Relaxed surfaces of HgSnIn2P4 (P-42m)

Miller indices refer to the conventional cell with roughly a = 5.9 Å, c = 5.8 Å. A slab's termination, or an adsorbate's site, needn't be the most stable one. Unless it was free, the lattice is the bulk crystal's, which may come from another functional.

A (211) slab (5 Hg, 10 In, 20 P and 5 Sn atoms), relaxed in r2SCAN+rVV10 with the first 16 atoms held:
40
Lattice="8.2889 0 0 0.0682 10.1655 0 0 0 25.147" pbc="T T F"
P 2.116 0.816 10.767
P 6.242 0.833 10.779
In 2.123 3.365 10.774
Sn 6.268 3.365 10.774
P 0.096 7.588 11.969
P 4.219 7.603 11.979
In 0.102 10.137 11.973
Hg 4.247 10.137 11.973
P 2.131 4.212 13.178
P 6.294 4.195 13.166
Sn 2.158 6.744 13.173
In 6.302 6.744 13.173
P 0.041 0.817 14.379
P 4.206 0.802 14.368
Hg 0.068 3.351 14.373
In 4.213 3.351 14.373
P 0.093 0.487 6.921
P 4.118 0.609 6.856
Hg 4.171 2.712 7.924
In 0.061 2.551 8.065
P 2.206 7.499 8.125
P 6.284 7.502 8.12
Sn 2.254 9.96 8.325
In 6.23 9.986 8.289
Hg 0.083 7.231 9.385
In 4.265 7.009 9.471
P 8.307 4.401 9.623
P 4.219 4.373 9.658
Sn 6.326 0.031 15.636
P 6.204 7.629 15.641
P 2.25 7.668 15.586
In 2.077 0.131 15.713
In 0.094 6.667 16.337
Hg 4.18 6.301 16.43
P 4.144 3.894 16.899
P 0.252 4.267 16.864
In 6.45 3.024 17.376
P 1.137 0.706 18.045
P 7.217 0.687 18.011
Sn 2.002 3.209 18.478

A (100) slab (6 Hg, 12 In, 24 P and 6 Sn atoms), relaxed in r2SCAN+rVV10:
48
Lattice="5.8852 0 0 0 11.674 0 0 0 31.9957" pbc="T T F"
In 3.253 7.363 7.078
Hg 5.845 11.631 8.139
P 1.691 1.603 8.407
P 4.107 10.004 8.548
P 5.119 5.261 8.659
P 0.913 6.727 8.818
In 0.173 3.071 9.932
Sn 2.895 0.05 10.048
In 5.742 8.739 10.135
Sn 3.011 5.883 10.291
P 4.458 1.579 11.397
P 1.422 10.249 11.516
P 1.564 4.339 11.665
P 4.339 7.41 11.778
Hg 5.847 0.103 12.937
Hg 0.041 5.851 13.006
In 3.042 2.871 13.088
In 2.845 8.901 13.145
P 1.479 1.456 14.509
P 4.452 4.425 14.527
P 1.428 7.338 14.547
P 4.404 10.355 14.519
Sn 2.929 0.057 16.032
In 0.064 2.979 15.999
Sn 2.956 5.894 15.963
In 5.821 8.816 15.997
P 4.457 1.501 17.449
P 1.482 4.518 17.477
P 4.406 7.293 17.487
P 1.433 10.262 17.468
In 3.041 3.064 18.851
In 2.843 8.708 18.908
Hg 5.844 0.014 18.99
Hg 0.038 5.94 19.058
P 1.546 1.573 20.218
P 4.322 10.176 20.331
P 4.463 4.412 20.48
P 1.427 7.416 20.599
Sn 2.874 0.046 21.705
In 0.143 2.902 21.86
Sn 2.99 5.887 21.947
In 5.712 8.908 22.064
P 4.972 0.89 23.178
P 0.767 11.098 23.336
P 1.778 4.167 23.448
P 4.194 7.44 23.588
Hg 0.04 5.794 23.857
In 2.632 1.526 24.918

A (101) slab (3 Hg, 6 In, 12 P and 3 Sn atoms), relaxed in r2SCAN+rVV10 with the first 8 atoms held:
24
Lattice="5.8852 0 0 0 8.2889 0 0 0 24.7208" pbc="T T F"
Sn 2.943 2.021 11.324
P 1.472 4.083 11.314
In 2.943 6.166 11.324
P 1.472 8.248 11.333
P 4.413 1.995 13.385
In 0 4.076 13.396
P 4.413 6.158 13.406
Hg 0 8.221 13.396
P 1.385 4.154 6.797
P 1.293 8.206 6.962
In 2.546 2.05 7.583
Sn 2.583 6.16 7.607
Hg 0.168 4.081 9.133
P 4.432 2.074 9.235
P 4.457 6.118 9.232
In 5.874 8.254 9.234
P 1.532 8.209 15.412
P 1.475 4.063 15.471
Sn 2.942 6.117 15.518
In 3.004 2.012 15.597
In 5.496 8.207 17.046
Hg 5.437 4.059 17.123
P 4.186 6.159 17.672
P 4.292 1.96 17.764

A (110) slab (3 Hg, 6 In, 12 P and 3 Sn atoms), relaxed in r2SCAN+rVV10 with the first 8 atoms held:
24
Lattice="5.837 0 0 0 8.323 0 0 0 24.745" pbc="T T F"
Hg 0 0 11.331
P 4.392 2.082 11.331
Sn 0 4.161 11.331
P 4.392 6.241 11.331
P 1.445 0 13.414
In 2.918 2.081 13.412
P 1.445 4.161 13.411
In 2.918 6.242 13.412
P 4.244 2.004 6.966
P 4.244 6.319 6.966
Hg 5.363 4.161 7.552
Sn 5.478 0 7.705
In 2.956 2.124 9.192
P 1.429 4.161 9.232
In 2.956 6.199 9.192
P 1.54 0 9.297
Sn 5.79 0 15.494
P 4.433 2.133 15.481
P 4.433 6.19 15.481
Hg 0.209 4.161 15.697
In 2.538 2.106 17.153
In 2.538 6.217 17.153
P 1.206 0 17.688
P 1.397 4.161 17.974

A (112) slab (5 Hg, 10 In, 20 P and 5 Sn atoms), relaxed in r2SCAN+rVV10 with the first 16 atoms held:
40
Lattice="8.323 0 0 0 10.1658 0 0 0 25.1163" pbc="T T F"
In 2.081 3.324 10.766
In 6.242 3.324 10.766
P 2.082 5.873 10.778
P 6.241 5.873 10.778
P 0 9.237 11.949
Hg 0 6.703 11.961
Sn 4.161 6.703 11.961
P 4.161 9.235 11.95
P 2.079 2.466 13.167
P 6.244 2.466 13.167
In 2.081 10.082 13.156
In 6.242 10.082 13.156
P 0 5.828 14.34
P 4.161 5.83 14.338
Sn 0 3.296 14.351
Hg 4.161 3.296 14.351
P 0 6.044 6.818
Sn 4.161 3.293 7.346
Hg 0 3.932 7.873
P 4.161 5.696 7.937
P 2.047 9.406 8.142
P 6.276 9.406 8.142
In 1.893 6.903 8.326
In 6.43 6.903 8.326
Hg 4.161 9.831 9.46
Sn 0 9.922 9.482
P 0 2.33 9.659
P 4.161 2.304 9.69
In 2.131 6.678 15.591
In 6.192 6.678 15.591
P 2.195 9.232 15.583
P 6.128 9.232 15.583
Hg 0 10.112 16.249
P 4.161 2.106 16.693
P 0 2.545 16.805
In 2.286 3.614 17.346
In 6.037 3.614 17.346
Sn 4.161 9.721 17.254
P 3.047 5.922 17.952
P 5.276 5.922 17.952

A (212) slab (12 Hg, 24 In, 48 P and 12 Sn atoms), relaxed in r2SCAN+rVV10 with the first 36 atoms held:
96
Lattice="13.1383 0 0 -5.1864 15.7457 0 0 0 26.0873" pbc="T T F"
P 0.718 2.337 11.079
P -0.591 6.289 11.099
P -1.875 10.21 11.079
P -3.184 14.161 11.099
Hg 2.679 0.811 11.578
In 1.383 4.747 11.578
Hg 0.086 8.684 11.578
In -1.211 12.62 11.578
P 9.913 3.222 12.076
P 8.629 7.141 12.058
P 7.32 11.095 12.076
P 6.036 15.014 12.058
In 11.885 1.679 12.555
Sn 10.588 5.615 12.555
In 9.292 9.552 12.555
Sn 7.995 13.488 12.555
P 5.991 4.073 13.034
P 3.398 11.946 13.034
P 7.275 0.152 13.054
P 4.682 8.025 13.054
Hg 7.952 2.547 13.533
In 6.655 6.484 13.533
Hg 5.359 10.42 13.533
In 4.062 14.357 13.533
P 3.356 1.005 14.013
P 2.047 4.959 14.03
P 0.763 8.877 14.013
P -0.546 12.832 14.03
In 4.019 3.416 14.51
Sn 2.722 7.352 14.51
In 1.426 11.289 14.51
Sn 0.129 15.225 14.51
P -0.591 1.889 15.008
P -1.875 5.81 14.988
P -3.184 9.762 15.008
P -4.468 13.683 14.988
P 1.728 2.698 6.895
P -2.049 14.551 6.857
In 3.379 1.061 7.911
P 11.103 3.56 7.928
P 9.868 7.605 7.87
P 8.57 11.497 7.93
P 7.308 15.462 7.924
In 4.046 9.945 8.18
Hg -0.349 13.661 8.231
Hg 2.613 4.403 8.277
Sn -0.102 2.058 8.619
In -3.926 13.932 8.602
P 7.166 4.45 8.836
P 8.471 0.589 8.853
In -1.791 5.833 8.898
Sn -3.08 9.802 8.916
P 4.6 12.367 8.879
P 5.992 8.517 9.027
In 9.142 2.931 9.532
Hg 5.396 15.247 9.495
Hg 8.011 6.677 9.556
In 6.7 10.966 9.61
P 2.08 9.403 9.925
P 4.654 1.494 10.094
P 3.453 5.471 10.254
P 0.87 13.292 10.262
In 6.762 0.046 10.53
Sn 5.465 3.875 10.54
In 4.088 7.927 10.61
Sn 2.838 11.739 10.586
Hg 0.102 4.269 15.448
In 1.368 0.356 15.518
In -1.246 8.252 15.539
Hg -2.383 12.095 15.697
P 8.688 2.745 16.036
P 7.437 6.84 16.012
In 6.53 13.004 16.048
P 6.151 10.528 16.07
P 4.768 14.779 16.132
In 9.313 5.169 16.458
Sn 10.785 1.481 16.747
In 6.509 1.953 16.92
Hg 5.447 5.794 16.939
In 3.896 9.899 16.931
P 3.317 7.39 17.026
Sn 8.323 9.181 16.973
P 1.914 11.389 17.039
Hg 2.739 13.693 16.977
P 0.706 15.28 17.013
P 4.559 3.5 17.055
In -1.602 14.517 17.93
P -0.197 4.629 18.002
In 0.951 7.069 18.033
P 1.708 0.45 18.059
P -1.019 8.522 18.084
P -2.118 12.138 18.223
Sn 2.317 2.884 18.326
P 10.861 5.047 18.596
P 11.69 3.056 18.928
Sn 0.016 10.829 18.91

A (203) slab (7 Hg, 14 In, 28 P and 7 Sn atoms), relaxed in r2SCAN+rVV10 with the first 24 atoms held:
56
Lattice="5.8852 0 0 0 21.1662 0 0 0 26.9292" pbc="T T F"
In 2.943 9.738 11.227
In 0 20.321 11.227
P 4.413 1.194 11.645
P 1.472 11.779 11.644
Hg 0 3.219 12.039
Sn 2.943 13.802 12.039
P 4.413 5.244 12.432
P 1.472 15.826 12.433
In 0 7.284 12.85
In 2.943 17.867 12.85
P 4.413 9.323 13.268
P 1.472 19.907 13.267
Sn 2.943 0.765 13.662
Hg 0 11.348 13.662
P 1.472 2.788 14.056
P 4.413 13.373 14.055
In 2.943 4.829 14.473
In 0 15.412 14.473
P 1.472 6.87 14.89
P 4.413 17.451 14.891
Sn 2.943 8.893 15.285
Hg 0 19.476 15.285
P 4.413 0.335 15.678
P 1.472 10.917 15.679
P 4.221 2.052 7.33
Hg 5.85 0.441 7.953
P 4.119 6.09 8.232
In 5.437 4 8.438
P 4.158 10.175 9.015
Hg 5.39 8.049 9.213
Sn 2.405 18.038 9.26
P 1.676 20.528 9.254
In 3.004 1.586 9.544
P 4.081 14.155 9.816
P 1.494 3.601 10.007
In 5.441 12.01 10.04
Sn 2.922 5.69 10.391
Hg 5.531 15.879 10.748
P 1.438 7.693 10.792
P 4.447 18.245 10.766
In 5.862 2.394 16.13
In 2.98 12.932 16.211
P 4.46 4.481 16.508
Sn 2.495 17.12 16.486
P 1.319 14.973 16.67
Hg 0.201 6.412 17.071
P 4.599 8.448 17.22
In 2.493 0.037 17.292
P 1.307 19.002 17.571
In 0.008 10.659 17.815
Sn 2.584 4.207 18.128
P 1.298 2.038 18.334
P 3.788 12.052 18.532
In 2.656 8.32 18.813
P 1.495 6.08 19.305
P 2.195 10.75 19.381

A (102) slab (4 Hg, 8 In, 16 P and 4 Sn atoms), relaxed in r2SCAN+rVV10 with the first 12 atoms held:
32
Lattice="5.8852 0 0 0 13.1383 0 0 0 25.4644" pbc="T T F"
Sn 2.943 5.229 11.092
In 0 11.799 11.092
P 1.472 7.189 11.733
P 4.413 0.632 11.759
Hg 0 2.593 12.399
In 2.943 9.162 12.399
P 4.413 4.554 13.04
P 1.472 11.136 13.065
In 0 6.526 13.707
Sn 2.943 13.095 13.707
P 1.472 1.916 14.348
P 4.413 8.498 14.373
P 4.196 2.008 7.563
Hg 5.839 0.341 7.986
Sn 2.413 9.806 8.795
In 5.442 3.782 8.876
P 4.075 5.887 8.926
P 1.667 12.256 9.143
In 3.013 1.275 9.737
Hg 5.529 7.512 10.072
P 4.425 9.812 10.342
P 1.487 3.249 10.394
In 2.962 3.875 15.136
Hg 0.125 10.337 15.169
P 4.604 12.404 15.535
P 1.314 5.847 15.83
Sn 2.516 8.011 15.952
In 5.879 1.385 16.429
In 2.645 12.06 17.092
P 3.777 2.677 17.31
P 1.473 9.798 17.313
P 2.189 1.263 17.968
